Relaxed point defects in Be2GeSiAs4 (C2)

Each is one defect in a periodic cell, named by the atoms that it adds and removes. Nearby atoms may have rearranged, and its site needn't be the most stable one. Unless it was free, the lattice is the bulk crystal's, which may come from another functional.

One interstitial H atom (As24Be12Ge6HSi6, charge +1), loosely relaxed in r2SCAN+rVV10:
49
Lattice="-5.988 8.0294 -0.0003 -5.988 -8.0294 -0.0003 -4.7811 0 9.575" pbc="T T T"
As -5.998 -1.523 0.037
As -6.004 3.824 0.04
As -6.186 -6.663 0.092
Be -7.812 -2.682 0.631
Be -1.844 -0.109 0.638
Be -7.816 2.65 0.638
As -3.497 1.356 1.143
As -9.503 4.041 1.148
As -9.523 -1.336 1.185
Ge -5.392 -0.027 1.834
Ge -5.398 -5.282 1.937
Ge -5.414 5.307 1.851
As -7.23 1.445 2.427
As -7.231 6.787 2.449
As -7.272 -3.865 2.461
Si -8.986 -5.374 3.046
Si -8.981 0 3.045
Si -8.99 5.342 3.046
As -4.839 -1.391 3.757
As -10.821 1.28 3.773
As -4.833 3.945 3.762
Be -6.622 -2.678 4.245
Be -12.596 -0.025 4.225
Be -6.617 2.652 4.216
As -8.391 -6.811 4.817
As -8.399 -1.433 4.829
As -8.4 3.899 4.813
Be -10.17 -2.707 5.411
Be -4.196 -0.01 5.406
Be -10.178 2.651 5.429
As -11.943 -1.401 5.869
As -5.97 1.286 5.874
As -11.957 3.955 5.879
Si -7.803 -5.378 6.589
Si -7.799 -0.007 6.604
Si -7.81 5.352 6.572
As -9.531 -3.896 7.207
As -9.541 1.448 7.212
As -9.576 6.785 7.168
Ge -11.452 -5.269 7.722
Ge -11.35 -0.051 7.787
Ge -11.39 5.303 7.805
As -7.27 -1.338 8.476
As -13.217 1.35 8.476
As -7.323 4.083 8.486
Be -14.784 -0.202 8.941
Be -8.976 -2.694 9.017
Be -8.976 2.657 9.014
H -15.523 1.163 9.125

One interstitial H atom (As24Be12Ge6HSi6, charge -1), loosely relaxed in r2SCAN+rVV10:
49
Lattice="-5.988 8.0294 -0.0003 -5.988 -8.0294 -0.0003 -4.7811 0 9.575" pbc="T T T"
Be -7.786 -2.654 0.547
Be -1.813 0.026 0.607
Be -7.813 2.648 0.627
As -9.494 -1.3 0.984
As -3.501 -3.945 1.088
As -3.532 1.387 1.105
Ge -5.365 5.365 1.748
Ge -5.395 -5.299 1.783
Ge -5.464 0.059 1.805
As -7.248 -3.849 2.376
As -7.389 1.371 2.43
As -7.205 6.842 2.381
Si -8.989 -5.331 2.985
Si -8.96 5.392 2.977
Si -9.334 -0.266 3.092
H -10.496 -1.191 3.461
As -4.814 -1.352 3.682
As -10.863 1.419 3.726
As -4.831 3.989 3.692
Be -6.618 2.65 4.113
Be -6.562 -2.676 4.179
Be -12.589 0.051 4.172
As -8.406 -6.762 4.776
As -8.365 3.952 4.759
As -8.304 -1.466 4.859
Be -10.142 -2.674 5.372
Be -4.196 0.004 5.358
Be -10.145 2.713 5.387
As -5.94 -4.035 5.844
As -11.922 -1.339 5.825
As -5.951 1.327 5.825
Si -7.785 -5.33 6.548
Si -7.771 5.384 6.537
Si -7.753 0.006 6.565
As -9.547 6.822 7.133
As -9.535 -3.873 7.17
As -9.512 1.473 7.154
Ge -11.367 -5.347 7.751
Ge -11.369 0.02 7.751
Ge -11.377 5.351 7.77
As -13.255 1.399 8.436
As -7.256 4.066 8.426
As -7.242 -1.269 8.472
Be -14.961 0.026 8.911
Be -8.951 -2.637 8.962
Be -8.965 2.692 8.958
As -10.772 -6.828 9.568
As -10.757 -1.462 9.561
As -10.798 3.825 9.564
